Relaxed structures from a DFT study of these cases:
- a 2-atom Al cluster on hydroxylated α-Al2O3(0001), with 15.3 bridging OH per nm²
- a single Al adatom on hydroxylated α-Al2O3(0001), with 15.3 bridging OH per nm²
- a 3-atom Al cluster on hydroxylated α-Al2O3(0001), with 15.3 bridging OH per nm²
- a 4-atom Al cluster on hydroxylated α-Al2O3(0001), with 15.3 bridging OH per nm²
- a 5-atom Al cluster on hydroxylated α-Al2O3(0001), with 15.3 bridging OH per nm²
- a 6-atom Al cluster on hydroxylated α-Al2O3(0001), with 15.3 bridging OH per nm²

They can include metastable forms and reference structures, such as a clean host or a free molecule. Learned potentials proposed many of the starting structures, and made any amorphous part.

A slab (Al51H21O84, net moment 2 μB), relaxed in r2SCAN+rVV10 with the first 35 atoms held:
156
Lattice="12.5758 0 0 -6.2879 10.891 0 0 0 26" pbc="T T F"
Al 0.001 0 2
Al 8.085 1.556 2
Al 3.594 3.112 2
Al -0.897 4.668 2
Al 7.187 6.224 2
Al 2.696 7.78 2
Al -1.796 9.336 2
O 11.002 0.59 2.137
O 1.299 1.069 2.137
O 3.871 1.453 2.137
O 6.511 2.146 2.137
O 9.383 2.625 2.137
O -0.621 3.009 2.137
O 2.019 3.702 2.137
O 4.892 4.181 2.137
O 7.464 4.565 2.137
O -2.472 5.258 2.137
O 0.401 5.737 2.137
O 2.972 6.121 2.137
O 5.612 6.814 2.137
O -4.091 7.293 2.137
O -1.519 7.677 2.137
O 1.121 8.369 2.137
O 3.994 8.848 2.137
O 6.565 9.233 2.137
O -3.37 9.925 2.137
O -0.498 10.404 2.137
O 2.074 10.788 2.137
Al 5.39 1.038 3.002
Al 0.899 2.594 3.002
Al 8.984 4.149 3.002
Al 4.492 5.705 3.002
Al 0.001 7.261 3.002
Al -4.49 8.817 3.002
Al 3.594 10.373 3.002
Al 2.698 0.519 3.278
Al 10.779 2.076 3.277
Al 6.288 3.631 3.277
Al 1.798 5.187 3.28
Al -2.694 6.743 3.277
Al 5.39 8.297 3.279
Al 0.898 9.853 3.279
O 4.276 0.063 4.278
O 6.789 0.559 4.274
O 9.6 0.933 4.283
O -0.216 1.619 4.283
O 2.295 2.114 4.278
O 5.104 2.488 4.275
O 7.868 3.177 4.275
O 10.384 3.67 4.277
O 0.61 4.041 4.281
O 3.377 4.732 4.278
O 5.89 5.228 4.274
O 8.698 5.601 4.276
O -1.113 6.288 4.277
O 1.4 6.782 4.277
O 4.206 7.158 4.278
O 6.971 7.845 4.279
O -3.091 8.339 4.276
O -0.283 8.711 4.277
O 2.482 9.4 4.28
O 4.993 9.901 4.282
O -4.774 10.27 4.278
Al 8.081 1.555 5.149
Al -6.281 10.89 5.144
Al 3.596 3.11 5.154
Al -0.9 4.67 5.154
Al 7.185 6.222 5.152
Al 2.695 7.778 5.156
Al -1.793 9.332 5.155
Al 5.386 1.035 5.61
Al 0.9 2.596 5.607
Al 8.977 4.157 5.604
Al 4.488 5.704 5.61
Al 0 7.259 5.612
Al -4.486 8.812 5.608
Al 3.59 10.375 5.614
O 8.361 0.121 6.463
O 11.192 0.489 6.501
O 1.107 0.966 6.482
O 3.869 1.675 6.462
O 6.69 2.03 6.464
O 9.184 2.522 6.45
O -0.623 3.212 6.48
O 2.204 3.589 6.464
O 4.707 4.074 6.462
O 7.462 4.788 6.462
O -2.284 5.144 6.46
O 0.216 5.624 6.466
O 2.975 6.346 6.465
O 5.795 6.699 6.464
O 8.3 7.185 6.464
O -1.518 7.897 6.464
O 1.307 8.254 6.466
O 3.812 8.749 6.469
O 6.562 9.452 6.455
O -3.184 9.811 6.465
O -0.681 10.298 6.466
Al 2.714 0.515 7.4
Al 10.739 2.091 7.367
Al 6.287 3.627 7.393
Al 1.805 5.185 7.399
Al -2.691 6.738 7.393
Al 5.387 8.283 7.386
Al 0.899 9.85 7.395
Al 8.052 1.571 7.72
Al 3.576 3.133 7.724
Al -0.91 4.691 7.728
Al 7.166 6.237 7.722
Al 2.675 7.796 7.729
Al -1.812 9.351 7.726
Al 6.292 10.878 7.7
H 0.418 2.189 8.547
O 6.941 0.442 8.612
O 9.615 1.119 8.559
O 2.434 2.004 8.587
O 5.113 2.652 8.564
O 7.66 3.097 8.617
O 10.523 3.553 8.568
H 8.403 3.724 8.633
O 0.629 4.197 8.553
O 3.174 4.651 8.624
O 6.032 5.112 8.6
O 8.705 5.765 8.569
O -1.323 6.204 8.627
O 1.543 6.666 8.602
O 4.218 7.34 8.577
O 6.769 7.765 8.614
O -2.947 8.222 8.605
H 7.535 8.364 8.634
O -0.274 8.876 8.57
O 2.272 9.322 8.617
O 5.176 9.786 8.635
H 3.015 9.946 8.644
O -4.752 10.426 8.555
O -2.215 10.873 8.625
H 4.824 0.598 8.666
O -0.323 1.555 8.708
H 3.926 5.265 8.665
H -0.57 6.819 8.667
H 5.643 9.448 9.412
H 7.312 0.179 9.46
H 9.71 1.364 9.493
H 2.721 1.765 9.473
H 5.279 2.876 9.48
H -1.906 3.41 9.511
H 0.79 4.342 9.488
H 6.385 4.849 9.453
H 8.861 6.022 9.479
H 1.887 6.397 9.458
H 4.359 7.61 9.488
H -2.579 7.955 9.451
H -0.101 9.118 9.48
H -4.575 10.569 9.487
Al -0.404 1.541 10.666
Al 4.225 10.516 11.454

A slab (Al51H21O84), relaxed in r2SCAN+rVV10 with the first 35 atoms held:
156
Lattice="12.5758 0 0 -6.2879 10.891 0 0 0 26" pbc="T T F"
Al 0.001 0 2
Al 8.085 1.556 2
Al 3.594 3.112 2
Al -0.897 4.668 2
Al 7.187 6.224 2
Al 2.696 7.78 2
Al -1.796 9.336 2
O 11.002 0.59 2.137
O 1.299 1.069 2.137
O 3.871 1.453 2.137
O 6.511 2.146 2.137
O 9.383 2.625 2.137
O -0.621 3.009 2.137
O 2.019 3.702 2.137
O 4.892 4.181 2.137
O 7.464 4.565 2.137
O -2.472 5.258 2.137
O 0.401 5.737 2.137
O 2.972 6.121 2.137
O 5.612 6.814 2.137
O -4.091 7.293 2.137
O -1.519 7.677 2.137
O 1.121 8.369 2.137
O 3.994 8.848 2.137
O 6.565 9.233 2.137
O -3.37 9.925 2.137
O -0.498 10.404 2.137
O 2.074 10.788 2.137
Al 5.39 1.038 3.002
Al 0.899 2.594 3.002
Al 8.984 4.149 3.002
Al 4.492 5.705 3.002
Al 0.001 7.261 3.002
Al -4.49 8.817 3.002
Al 3.594 10.373 3.002
Al 2.694 0.524 3.28
Al 10.779 2.072 3.277
Al 6.286 3.631 3.281
Al 1.802 5.186 3.281
Al -2.695 6.743 3.277
Al 5.39 8.299 3.283
Al 0.902 9.854 3.281
O 4.269 0.068 4.281
O 6.784 0.555 4.276
O 9.593 0.932 4.276
O -0.218 1.627 4.276
O 2.3 2.118 4.277
O 5.105 2.487 4.279
O 7.868 3.176 4.28
O 10.381 3.666 4.269
O 0.617 4.045 4.276
O 3.382 4.733 4.28
O 5.896 5.225 4.281
O 8.7 5.604 4.283
O -1.118 6.29 4.29
O 1.4 6.782 4.275
O 4.214 7.155 4.277
O 6.975 7.848 4.283
O -3.089 8.345 4.284
O -0.288 8.705 4.285
O 2.479 9.399 4.277
O 4.993 9.897 4.273
O -4.77 10.27 4.284
Al -0.892 4.652 5.14
Al -1.796 9.35 5.139
Al 12.57 0.006 5.152
Al 8.081 1.546 5.156
Al 3.597 3.114 5.163
Al 7.182 6.225 5.159
Al 2.705 7.777 5.154
Al 5.39 1.044 5.617
Al 0.903 2.601 5.613
Al 8.964 4.123 5.592
Al 4.499 5.704 5.621
Al 0.019 7.259 5.605
Al -4.5 8.84 5.615
Al 3.59 10.372 5.613
O 1.102 0.969 6.449
O -2.283 5.102 6.435
O 8.354 0.117 6.459
O 11.181 0.486 6.457
O 3.869 1.666 6.471
O 6.7 2.041 6.456
O 9.195 2.515 6.463
O -0.622 3.239 6.467
O 2.213 3.596 6.46
O 4.719 4.073 6.474
O 7.485 4.8 6.478
O 0.216 5.629 6.46
O 2.977 6.345 6.458
O 5.815 6.704 6.47
O 8.318 7.216 6.47
O -1.553 7.896 6.48
O 1.311 8.255 6.455
O 3.815 8.741 6.456
O 6.559 9.468 6.461
O -3.187 9.809 6.517
O -0.687 10.285 6.452
Al -2.681 6.658 7.228
Al 2.66 0.546 7.389
Al 10.772 2.08 7.381
Al 6.306 3.637 7.412
Al 1.817 5.186 7.398
Al 5.392 8.308 7.397
Al 0.925 9.845 7.412
Al 12.541 0.035 7.725
Al 8.05 1.548 7.731
Al 3.586 3.132 7.749
Al -0.887 4.698 7.723
Al 2.685 7.796 7.726
Al -1.767 9.335 7.698
Al 7.182 6.267 7.752
O -1.341 6.278 8.542
O -0.235 8.866 8.533
O 4.127 0.001 8.632
O 6.902 0.438 8.562
H 4.861 0.655 8.634
O 9.61 1.13 8.551
O -0.443 1.576 8.604
O 2.443 2.005 8.574
H 0.323 2.173 8.642
O 5.136 2.66 8.567
O 7.677 3.079 8.627
O -2.088 3.635 8.618
H 8.512 3.566 8.635
O 0.624 4.226 8.573
O 3.173 4.659 8.621
O 6.088 5.118 8.618
O 8.777 6.042 8.587
O 1.54 6.672 8.582
H -0.574 6.879 8.579
O 4.225 7.319 8.56
O 6.751 7.793 8.613
O 2.292 9.317 8.61
O 5.126 9.799 8.601
O -4.78 10.484 8.584
H 3.913 5.285 8.671
H 7.47 8.434 8.723
H 3.045 9.926 8.66
H 9.159 5.327 9.099
O -2.806 8.575 9.086
H 6.959 0.276 9.513
H 9.782 1.225 9.487
H 2.588 1.794 9.523
H 5.275 2.796 9.511
H -1.734 3.319 9.455
H 0.846 4.361 9.495
H 6.365 4.861 9.501
H 1.832 6.437 9.466
H 4.396 7.537 9.477
H -2.553 7.717 9.454
H -0.132 9.074 9.476
H 5.47 9.555 9.465
H -4.682 10.795 9.514
Al -2.576 10 10.36
Al 4.301 1.194 11.639

A slab (Al51H21O84), relaxed in r2SCAN+rVV10 with the first 35 atoms held:
156
Lattice="12.5758 0 0 -6.2879 10.891 0 0 0 26" pbc="T T F"
Al 0.001 0 2
Al 8.085 1.556 2
Al 3.594 3.112 2
Al -0.897 4.668 2
Al 7.187 6.224 2
Al 2.696 7.78 2
Al -1.796 9.336 2
O 11.002 0.59 2.137
O 1.299 1.069 2.137
O 3.871 1.453 2.137
O 6.511 2.146 2.137
O 9.383 2.625 2.137
O -0.621 3.009 2.137
O 2.019 3.702 2.137
O 4.892 4.181 2.137
O 7.464 4.565 2.137
O -2.472 5.258 2.137
O 0.401 5.737 2.137
O 2.972 6.121 2.137
O 5.612 6.814 2.137
O -4.091 7.293 2.137
O -1.519 7.677 2.137
O 1.121 8.369 2.137
O 3.994 8.848 2.137
O 6.565 9.233 2.137
O -3.37 9.925 2.137
O -0.498 10.404 2.137
O 2.074 10.788 2.137
Al 5.39 1.038 3.002
Al 0.899 2.594 3.002
Al 8.984 4.149 3.002
Al 4.492 5.705 3.002
Al 0.001 7.261 3.002
Al -4.49 8.817 3.002
Al 3.594 10.373 3.002
Al 2.695 0.518 3.278
Al 10.779 2.075 3.282
Al 6.293 3.632 3.281
Al 1.796 5.191 3.28
Al -2.695 6.741 3.278
Al 5.388 8.298 3.281
Al 0.902 9.854 3.281
O 4.273 0.067 4.29
O 6.788 0.559 4.277
O 9.601 0.932 4.277
O -0.211 1.623 4.283
O 2.301 2.121 4.284
O 5.101 2.482 4.285
O 7.869 3.176 4.277
O 10.384 3.672 4.273
O 0.62 4.045 4.285
O 3.37 4.736 4.28
O 5.887 5.225 4.277
O 8.696 5.599 4.275
O -1.114 6.292 4.275
O 1.402 6.785 4.278
O 4.206 7.155 4.28
O 6.97 7.844 4.28
O -3.092 8.334 4.268
O -0.281 8.713 4.276
O 2.483 9.401 4.28
O 4.995 9.893 4.279
O -4.774 10.271 4.281
Al 3.594 3.126 5.135
Al -1.79 9.319 5.144
Al 8.092 1.556 5.155
Al -0.904 4.673 5.15
Al 7.186 6.215 5.158
Al 2.697 7.783 5.162
Al 6.284 10.889 5.154
Al 5.405 1.034 5.607
Al 0.891 2.611 5.613
Al 8.98 4.151 5.614
Al 4.494 5.715 5.615
Al 0.004 7.267 5.613
Al -4.509 8.791 5.596
Al 3.595 10.372 5.62
O 4.704 4.065 6.449
O 0.208 5.631 6.448
O -3.18 9.772 6.436
O 8.362 0.123 6.46
O 11.198 0.485 6.469
O 1.13 0.986 6.469
O 3.837 1.668 6.486
O 6.698 2.036 6.456
O 9.202 2.519 6.457
O -0.625 3.237 6.463
O 2.205 3.582 6.517
O 7.459 4.79 6.459
O -2.288 5.149 6.458
O 2.972 6.333 6.471
O 5.802 6.713 6.458
O 8.302 7.182 6.461
O -1.516 7.903 6.463
O 1.313 8.263 6.461
O 3.816 8.742 6.472
O 6.579 9.473 6.471
O -0.689 10.299 6.47
Al 2.701 0.428 7.246
Al 10.774 2.084 7.398
Al 6.319 3.634 7.411
Al 1.765 5.212 7.383
Al -2.694 6.745 7.393
Al 5.403 8.306 7.409
Al 0.913 9.855 7.4
Al -0.023 0.046 7.742
Al 8.068 1.577 7.727
Al 3.631 3.115 7.686
Al -0.926 4.692 7.721
Al 7.164 6.24 7.736
Al 2.682 7.8 7.747
Al -1.799 9.354 7.732
O 5.158 2.657 8.537
O -4.721 10.589 8.54
O 4.04 0.054 8.568
O 6.923 0.453 8.585
H 4.827 0.632 8.574
O 9.607 1.099 8.562
O -0.435 1.564 8.625
O 7.681 3.1 8.61
O -2.055 3.57 8.6
O 0.622 4.24 8.582
O 3.23 4.665 8.631
O 6.009 5.123 8.562
H 3.962 5.32 8.639
O 8.713 5.784 8.556
O -1.324 6.222 8.608
O 1.544 6.665 8.577
H -0.562 6.824 8.645
O 4.23 7.327 8.567
O 6.779 7.773 8.619
O -2.956 8.258 8.604
H 7.563 8.343 8.647
O -0.275 8.898 8.574
O 2.27 9.326 8.622
O 5.165 9.791 8.613
H 0.276 2.217 8.711
H 8.43 3.715 8.661
H 3.014 9.948 8.672
O 2.611 2.301 9.071
H 3.094 1.543 9.438
H 7.218 0.215 9.467
H 9.774 1.321 9.478
H 5.262 2.882 9.476
H -1.719 3.331 9.468
H 0.704 4.567 9.508
H 6.086 4.95 9.509
H 8.875 5.926 9.488
H 1.705 6.454 9.521
H 4.366 7.479 9.508
H -2.617 7.967 9.455
H -0.05 9.019 9.496
H 5.462 9.516 9.483
H -4.487 10.63 9.465
Al 2.791 3.764 10.345
Al 3.488 5.794 11.656

A slab (Al51H21O84, net moment 2 μB), relaxed in r2SCAN+rVV10 with the first 35 atoms held:
156
Lattice="12.5758 0 0 -6.2879 10.891 0 0 0 26" pbc="T T F"
Al 0.001 0 2
Al 8.085 1.556 2
Al 3.594 3.112 2
Al -0.897 4.668 2
Al 7.187 6.224 2
Al 2.696 7.78 2
Al -1.796 9.336 2
O 11.002 0.59 2.137
O 1.299 1.069 2.137
O 3.871 1.453 2.137
O 6.511 2.146 2.137
O 9.383 2.625 2.137
O -0.621 3.009 2.137
O 2.019 3.702 2.137
O 4.892 4.181 2.137
O 7.464 4.565 2.137
O -2.472 5.258 2.137
O 0.401 5.737 2.137
O 2.972 6.121 2.137
O 5.612 6.814 2.137
O -4.091 7.293 2.137
O -1.519 7.677 2.137
O 1.121 8.369 2.137
O 3.994 8.848 2.137
O 6.565 9.233 2.137
O -3.37 9.925 2.137
O -0.498 10.404 2.137
O 2.074 10.788 2.137
Al 5.39 1.038 3.002
Al 0.899 2.594 3.002
Al 8.984 4.149 3.002
Al 4.492 5.705 3.002
Al 0.001 7.261 3.002
Al -4.49 8.817 3.002
Al 3.594 10.373 3.002
Al 2.694 0.518 3.281
Al 10.781 2.074 3.282
Al 6.29 3.632 3.28
Al 1.795 5.188 3.28
Al -2.694 6.743 3.282
Al 5.391 8.301 3.283
Al 0.899 9.853 3.28
O 4.276 0.067 4.281
O 6.79 0.559 4.274
O 9.6 0.932 4.276
O -0.214 1.621 4.281
O 2.298 2.116 4.278
O 5.108 2.493 4.28
O 7.867 3.178 4.285
O 10.381 3.67 4.276
O 0.617 4.044 4.28
O 3.381 4.732 4.28
O 5.892 5.229 4.284
O 8.695 5.597 4.284
O -1.117 6.289 4.276
O 1.401 6.782 4.274
O 4.209 7.154 4.285
O 6.966 7.845 4.285
O -3.094 8.34 4.277
O -0.285 8.713 4.275
O 2.481 9.4 4.277
O 4.994 9.894 4.279
O -4.775 10.269 4.279
Al 8.092 1.549 5.147
Al 3.592 3.11 5.139
Al 0.004 0.001 5.159
Al -0.9 4.667 5.153
Al 7.189 6.228 5.159
Al 2.692 7.781 5.151
Al -1.797 9.332 5.156
Al 5.387 1.025 5.604
Al 0.896 2.595 5.618
Al 8.984 4.149 5.613
Al 4.49 5.716 5.605
Al -0.006 7.267 5.607
Al -4.491 8.822 5.618
Al 3.597 10.369 5.614
O 0.202 5.63 6.447
O 8.363 0.117 6.461
O 11.189 0.476 6.468
O 1.119 0.969 6.472
O 3.875 1.685 6.458
O 6.699 2.02 6.454
O 9.198 2.515 6.464
O -0.624 3.233 6.463
O 2.219 3.603 6.473
O 4.716 4.095 6.48
O 7.451 4.787 6.487
O -2.291 5.144 6.465
O 2.964 6.328 6.466
O 5.797 6.685 6.497
O 8.301 7.184 6.462
O -1.521 7.905 6.459
O 1.308 8.259 6.454
O 3.81 8.734 6.464
O 6.565 9.459 6.466
O -3.185 9.82 6.469
O -0.681 10.297 6.463
Al 6.299 3.592 7.33
Al 2.699 0.522 7.407
Al 10.788 2.071 7.395
Al 1.754 5.194 7.369
Al -2.68 6.749 7.398
Al 5.395 8.304 7.4
Al 0.902 9.847 7.394
Al 12.556 0.02 7.737
Al 8.074 1.556 7.72
Al 3.598 3.119 7.699
Al -0.924 4.687 7.731
Al 7.193 6.262 7.738
Al 2.672 7.796 7.721
Al -1.815 9.362 7.731
H 3.9 5.4 8.507
O 4.221 7.292 8.545
O 6.932 0.451 8.597
O 9.608 1.1 8.567
O -0.427 1.545 8.626
O 2.465 2.035 8.603
O 5.148 2.704 8.551
O 7.696 3.118 8.593
O 10.518 3.559 8.601
H 8.506 3.663 8.581
O 0.631 4.222 8.554
O 3.237 4.69 8.649
O 8.734 5.782 8.56
O -1.312 6.216 8.612
O 1.528 6.669 8.558
H -0.555 6.825 8.639
O 6.768 7.78 8.613
O -2.948 8.236 8.598
O -0.272 8.884 8.563
O 2.274 9.313 8.62
O 5.13 9.777 8.603
O -4.764 10.455 8.579
O -2.216 10.887 8.621
H 4.827 0.605 8.669
H 0.32 2.166 8.667
H 7.515 8.398 8.672
H 3.028 9.925 8.66
O 6.182 5.13 8.844
H 6.857 4.526 9.227
H 7.26 0.197 9.463
H 9.787 1.304 9.485
H 2.762 1.813 9.491
H 5.249 2.948 9.481
H -1.724 3.311 9.467
H 0.809 4.396 9.493
H 8.865 5.971 9.492
H 1.677 6.476 9.497
H 4.301 7.449 9.497
H -2.624 7.97 9.461
H -0.097 9.085 9.482
H 5.444 9.499 9.467
H -4.597 10.669 9.497
Al 3.128 4.68 10.713
Al 5.656 5.62 10.826

A slab (Al51H21O84, net moment 2 μB), relaxed in r2SCAN+rVV10 with the first 35 atoms held:
156
Lattice="12.5758 0 0 -6.2879 10.891 0 0 0 26" pbc="T T F"
Al 0.001 0 2
Al 8.085 1.556 2
Al 3.594 3.112 2
Al -0.897 4.668 2
Al 7.187 6.224 2
Al 2.696 7.78 2
Al -1.796 9.336 2
O 11.002 0.59 2.137
O 1.299 1.069 2.137
O 3.871 1.453 2.137
O 6.511 2.146 2.137
O 9.383 2.625 2.137
O -0.621 3.009 2.137
O 2.019 3.702 2.137
O 4.892 4.181 2.137
O 7.464 4.565 2.137
O -2.472 5.258 2.137
O 0.401 5.737 2.137
O 2.972 6.121 2.137
O 5.612 6.814 2.137
O -4.091 7.293 2.137
O -1.519 7.677 2.137
O 1.121 8.369 2.137
O 3.994 8.848 2.137
O 6.565 9.233 2.137
O -3.37 9.925 2.137
O -0.498 10.404 2.137
O 2.074 10.788 2.137
Al 5.39 1.038 3.002
Al 0.899 2.594 3.002
Al 8.984 4.149 3.002
Al 4.492 5.705 3.002
Al 0.001 7.261 3.002
Al -4.49 8.817 3.002
Al 3.594 10.373 3.002
Al 2.694 0.52 3.28
Al 10.779 2.075 3.281
Al 6.289 3.632 3.283
Al 1.798 5.188 3.281
Al -2.695 6.741 3.281
Al 5.391 8.298 3.283
Al 0.901 9.854 3.28
O 4.276 0.066 4.282
O 6.787 0.557 4.281
O 9.596 0.932 4.278
O -0.218 1.622 4.276
O 2.299 2.114 4.279
O 5.103 2.486 4.284
O 7.867 3.177 4.281
O 10.381 3.671 4.277
O 0.614 4.045 4.278
O 3.378 4.733 4.28
O 5.891 5.225 4.28
O 8.699 5.601 4.279
O -1.114 6.29 4.28
O 1.4 6.782 4.278
O 4.209 7.155 4.279
O 6.972 7.845 4.281
O -3.093 8.342 4.282
O -0.281 8.714 4.279
O 2.479 9.399 4.281
O 4.992 9.893 4.276
O -4.771 10.268 4.282
Al -1.792 9.334 5.137
Al 6.284 10.89 5.148
Al 8.087 1.555 5.153
Al 3.591 3.114 5.153
Al -0.901 4.668 5.152
Al 7.189 6.223 5.155
Al 2.7 7.776 5.153
Al 5.391 1.04 5.609
Al 0.89 2.603 5.607
Al 8.98 4.149 5.615
Al 4.492 5.703 5.617
Al 0.005 7.256 5.612
Al -4.494 8.818 5.619
Al 3.59 10.37 5.614
O 1.097 0.966 6.447
O 8.359 0.119 6.464
O 11.183 0.475 6.465
O 3.868 1.657 6.481
O 6.696 2.033 6.466
O 9.196 2.517 6.464
O -0.625 3.233 6.462
O 2.208 3.589 6.46
O 4.707 4.066 6.469
O 7.464 4.789 6.467
O -2.289 5.145 6.466
O 0.216 5.629 6.466
O 2.973 6.341 6.465
O 5.799 6.7 6.467
O 8.302 7.189 6.468
O -1.526 7.896 6.453
O 1.31 8.255 6.464
O 3.81 8.741 6.467
O 6.562 9.456 6.461
O -3.172 9.832 6.483
O -0.686 10.3 6.483
Al 2.647 0.535 7.352
Al 10.779 2.072 7.391
Al 6.297 3.629 7.396
Al 1.8 5.182 7.392
Al -2.697 6.731 7.404
Al 5.394 8.296 7.396
Al 0.919 9.848 7.396
Al 12.546 0.017 7.726
Al 8.068 1.577 7.726
Al 3.58 3.134 7.732
Al -0.92 4.685 7.725
Al 7.163 6.241 7.731
Al 2.68 7.795 7.727
Al -1.79 9.311 7.688
H 4.937 0.626 8.542
O -0.26 8.867 8.549
O -4.749 10.456 8.541
O 6.925 0.448 8.595
O 9.604 1.094 8.565
O -0.426 1.544 8.616
O 2.44 1.993 8.56
H 0.315 2.172 8.633
O 5.121 2.64 8.563
O 7.663 3.095 8.625
O -2.053 3.556 8.601
O 0.621 4.208 8.57
O 3.169 4.648 8.629
O 6.031 5.108 8.603
O 8.704 5.778 8.578
O -1.326 6.205 8.62
O 1.548 6.666 8.608
O 4.219 7.322 8.57
O 6.765 7.766 8.624
O -2.944 8.249 8.586
O 2.275 9.319 8.625
O 5.147 9.779 8.615
O 4.187 -0.001 8.704
H 8.415 3.71 8.66
H 3.922 5.263 8.662
H -0.575 6.821 8.656
H 7.52 8.376 8.65
H 3.025 9.936 8.662
H 7.228 0.197 9.472
H 9.779 1.312 9.481
H 2.515 1.839 9.508
H 5.287 2.822 9.49
H -1.7 3.291 9.453
H 0.777 4.463 9.48
H 6.371 4.845 9.461
H 8.879 6.006 9.491
H 1.918 6.396 9.452
H 4.394 7.553 9.482
H -2.701 8.058 9.5
H -0.069 8.971 9.482
H 5.509 9.518 9.465
H -4.614 10.59 9.494
Al -2.211 10.814 10.599
Al -3.95 9.679 12.097

A slab (Al51H21O84, net moment 2 μB), relaxed in r2SCAN+rVV10 with the first 35 atoms held:
156
Lattice="12.5758 0 0 -6.2879 10.891 0 0 0 26" pbc="T T F"
Al 0.001 0 2
Al 8.085 1.556 2
Al 3.594 3.112 2
Al -0.897 4.668 2
Al 7.187 6.224 2
Al 2.696 7.78 2
Al -1.796 9.336 2
O 11.002 0.59 2.137
O 1.299 1.069 2.137
O 3.871 1.453 2.137
O 6.511 2.146 2.137
O 9.383 2.625 2.137
O -0.621 3.009 2.137
O 2.019 3.702 2.137
O 4.892 4.181 2.137
O 7.464 4.565 2.137
O -2.472 5.258 2.137
O 0.401 5.737 2.137
O 2.972 6.121 2.137
O 5.612 6.814 2.137
O -4.091 7.293 2.137
O -1.519 7.677 2.137
O 1.121 8.369 2.137
O 3.994 8.848 2.137
O 6.565 9.233 2.137
O -3.37 9.925 2.137
O -0.498 10.404 2.137
O 2.074 10.788 2.137
Al 5.39 1.038 3.002
Al 0.899 2.594 3.002
Al 8.984 4.149 3.002
Al 4.492 5.705 3.002
Al 0.001 7.261 3.002
Al -4.49 8.817 3.002
Al 3.594 10.373 3.002
Al 2.695 0.518 3.281
Al 10.783 2.075 3.279
Al 6.288 3.632 3.278
Al 1.796 5.187 3.279
Al -2.694 6.743 3.281
Al 5.391 8.299 3.279
Al 0.898 9.852 3.28
O 4.278 0.066 4.282
O 6.788 0.564 4.283
O 9.6 0.934 4.279
O -0.215 1.62 4.28
O 2.297 2.114 4.275
O 5.11 2.488 4.283
O 7.869 3.176 4.282
O 10.38 3.669 4.28
O 0.613 4.043 4.277
O 3.375 4.734 4.274
O 5.892 5.226 4.276
O 8.696 5.597 4.281
O -1.115 6.288 4.28
O 1.397 6.784 4.277
O 4.206 7.157 4.277
O 6.972 7.845 4.278
O -3.092 8.338 4.279
O -0.284 8.713 4.279
O 2.479 9.402 4.28
O 4.993 9.895 4.277
O -4.773 10.267 4.278
Al 8.09 1.555 5.138
Al 3.589 3.111 5.148
Al -0.896 4.667 5.153
Al 7.184 6.226 5.152
Al 2.693 7.779 5.153
Al -1.795 9.334 5.156
Al -6.282 10.888 5.153
Al 5.387 1.039 5.617
Al 0.895 2.59 5.612
Al 8.984 4.152 5.607
Al 4.484 5.715 5.605
Al -0.003 7.26 5.613
Al -4.49 8.814 5.614
Al 3.599 10.368 5.609
O 4.69 4.077 6.444
O 8.356 0.117 6.453
O 11.19 0.477 6.463
O 1.116 0.961 6.466
O 3.869 1.677 6.464
O 6.703 2.048 6.496
O 9.193 2.521 6.48
O -0.624 3.231 6.462
O 2.2 3.587 6.463
O 7.462 4.767 6.474
O -2.288 5.144 6.466
O 0.214 5.629 6.463
O 2.967 6.345 6.46
O 5.802 6.702 6.454
O 8.301 7.177 6.466
O -1.519 7.902 6.466
O 1.304 8.257 6.466
O 3.808 8.741 6.464
O 6.565 9.453 6.462
O -3.184 9.812 6.468
O -0.68 10.303 6.47
Al 2.698 0.514 7.398
Al 10.8 2.07 7.394
Al 6.24 3.65 7.357
Al 1.797 5.183 7.391
Al -2.688 6.74 7.399
Al 5.394 8.293 7.391
Al 0.897 9.844 7.393
Al 12.56 0.014 7.725
Al 8.091 1.536 7.689
Al 3.563 3.125 7.721
Al -0.915 4.688 7.725
Al 7.171 6.244 7.727
Al 2.674 7.795 7.725
Al -1.819 9.354 7.731
O 6.958 0.467 8.621
O 9.622 1.089 8.55
O -0.419 1.539 8.623
O 2.449 1.997 8.612
O 5.126 2.678 8.564
O 10.519 3.558 8.596
H 8.515 3.743 8.563
O 0.622 4.207 8.565
O 3.17 4.652 8.614
O 6.031 5.106 8.552
H 3.917 5.273 8.636
O 8.71 5.751 8.562
O -1.319 6.206 8.625
O 1.544 6.666 8.604
O 4.216 7.319 8.564
O 6.762 7.759 8.623
O -2.949 8.219 8.603
O -0.274 8.893 8.574
O 2.272 9.321 8.618
O 5.138 9.777 8.603
H 3.033 9.925 8.646
O -4.766 10.432 8.569
O -2.221 10.874 8.628
H 4.815 0.601 8.676
H 0.333 2.154 8.661
O 7.767 3.108 8.7
H -0.565 6.818 8.66
H 7.513 8.375 8.662
H 1.909 6.394 9.449
H 5.501 9.505 9.45
H 7.324 0.167 9.459
H 9.804 1.234 9.481
H 2.819 1.738 9.459
H 5.205 2.949 9.494
H -1.74 3.302 9.466
H 0.791 4.434 9.479
H 6.18 4.934 9.498
H 8.846 5.943 9.492
H 4.389 7.541 9.479
H -2.605 7.948 9.458
H -0.114 9.125 9.488
H -4.598 10.671 9.48
Al 7.597 2.952 10.595
Al 5.907 4.124 12.135
